Relaxed structures: Fm-3m NiSi2(110) on P63/mmc MoTe2(0001)

6 cells of NiSi2(110) on 11 of MoTe2(0001), with [1-1-1] along [5-4-10]; the film is strained by +2.1% and −4.3% in the plane and +1.0% along its normal. The learned potential PET-MAD placed the film on the substrate, for up to three pairs of terminations. DFT then relaxed up to 6 Å on each side of the interface, with the rest of the substrate held and the rest of the film rigid, and the same atoms of each slab alone.

The strained slab of Fm-3m NiSi2(110) alone (42 Ni and 84 Si atoms), relaxed in r2SCAN+rVV10:
126
Lattice="-1.7729 9.2123 0 -12.4104 -3.0708 0 0 0 25.6" pbc="T T F"
Si -6.831 -1.081 7.031
Si -11.454 -0.721 7.03
Si -0.628 0.455 7.031
Si -5.25 0.816 7.03
Si -9.492 1.478 7.031
Si -3.286 3.013 7.031
Si -7.908 3.374 7.03
Si -12.15 4.037 7.031
Si -1.704 4.91 7.03
Si -5.946 5.573 7.031
Si -10.569 5.934 7.03
Si -4.362 7.468 7.03
Ni -9.143 -0.9 7.109
Ni -2.939 0.635 7.109
Ni -11.803 1.658 7.109
Ni -5.597 3.195 7.109
Ni -8.258 5.752 7.109
Ni -2.051 7.289 7.109
Si -9.983 -1.925 8.933
Si -3.779 -0.389 8.933
Si -8.302 0.125 8.932
Si -12.643 0.634 8.933
Si -2.097 1.66 8.932
Si -6.437 2.17 8.933
Si -10.962 2.683 8.932
Si -4.756 4.219 8.932
Si -9.097 4.729 8.933
Si -13.621 5.243 8.932
Si -2.892 6.264 8.933
Si -7.416 6.778 8.932
Ni -12.245 -1.668 9.075
Ni -6.04 -0.132 9.075
Ni -8.699 2.427 9.075
Ni -2.494 3.962 9.075
Ni -11.359 4.986 9.075
Ni -5.154 6.521 9.075
Si -6.887 -1.165 10.908
Ni -9.142 -0.899 10.893
Si -11.398 -0.634 10.907
Si -0.682 0.37 10.908
Ni -2.937 0.636 10.893
Si -5.193 0.902 10.907
Si -9.546 1.394 10.908
Ni -11.802 1.659 10.893
Si -3.341 2.929 10.908
Ni -5.596 3.195 10.893
Si -7.852 3.461 10.907
Si -12.205 3.953 10.908
Si -1.647 4.996 10.907
Si -6 5.488 10.908
Ni -8.256 5.754 10.893
Si -10.512 6.02 10.907
Ni -2.05 7.29 10.893
Si -4.307 7.555 10.907
Si -9.987 -1.924 12.802
Ni -12.245 -1.666 12.802
Si -3.782 -0.388 12.802
Ni -6.04 -0.13 12.802
Si -8.298 0.125 12.803
Si -12.646 0.635 12.802
Si -2.093 1.661 12.803
Si -6.441 2.171 12.802
Ni -8.699 2.429 12.802
Si -10.957 2.684 12.803
Ni -2.494 3.964 12.802
Si -4.752 4.22 12.803
Si -9.101 4.73 12.802
Ni -11.359 4.988 12.802
Si -13.617 5.243 12.803
Si -2.895 6.265 12.802
Ni -5.153 6.523 12.802
Si -7.411 6.779 12.803
Si -6.895 -1.172 14.693
Ni -9.144 -0.899 14.698
Si -11.393 -0.629 14.694
Si -0.689 0.363 14.693
Ni -2.938 0.637 14.698
Si -5.188 0.906 14.694
Si -9.554 1.387 14.693
Ni -11.803 1.66 14.698
Si -3.349 2.922 14.693
Ni -5.598 3.196 14.698
Si -7.847 3.465 14.694
Si -12.213 3.946 14.693
Si -1.642 5.001 14.694
Si -6.008 5.481 14.693
Ni -8.257 5.755 14.698
Si -10.506 6.024 14.694
Ni -2.052 7.29 14.698
Si -4.301 7.56 14.694
Ni -12.247 -1.668 16.504
Ni -6.042 -0.133 16.504
Ni -8.701 2.426 16.504
Ni -2.496 3.962 16.504
Ni -11.36 4.985 16.504
Ni -5.155 6.521 16.504
Si -9.992 -1.934 16.658
Si -3.787 -0.398 16.658
Si -8.297 0.13 16.661
Si -12.651 0.625 16.658
Si -2.092 1.665 16.661
Si -6.446 2.161 16.658
Si -10.956 2.689 16.661
Si -4.751 4.224 16.661
Si -9.105 4.72 16.658
Si -13.616 5.248 16.661
Si -2.9 6.255 16.658
Si -7.41 6.783 16.661
Ni -9.148 -0.903 18.464
Ni -2.942 0.633 18.464
Ni -11.807 1.656 18.464
Ni -5.602 3.192 18.464
Ni -8.261 5.751 18.464
Ni -2.056 7.286 18.464
Si -6.84 -1.09 18.566
Si -11.452 -0.721 18.571
Si -0.635 0.445 18.566
Si -5.247 0.815 18.571
Si -9.5 1.469 18.566
Si -3.294 3.005 18.566
Si -7.906 3.374 18.571
Si -12.159 4.028 18.566
Si -1.701 4.909 18.571
Si -5.954 5.564 18.566
Si -10.565 5.933 18.571
Si -4.36 7.468 18.571
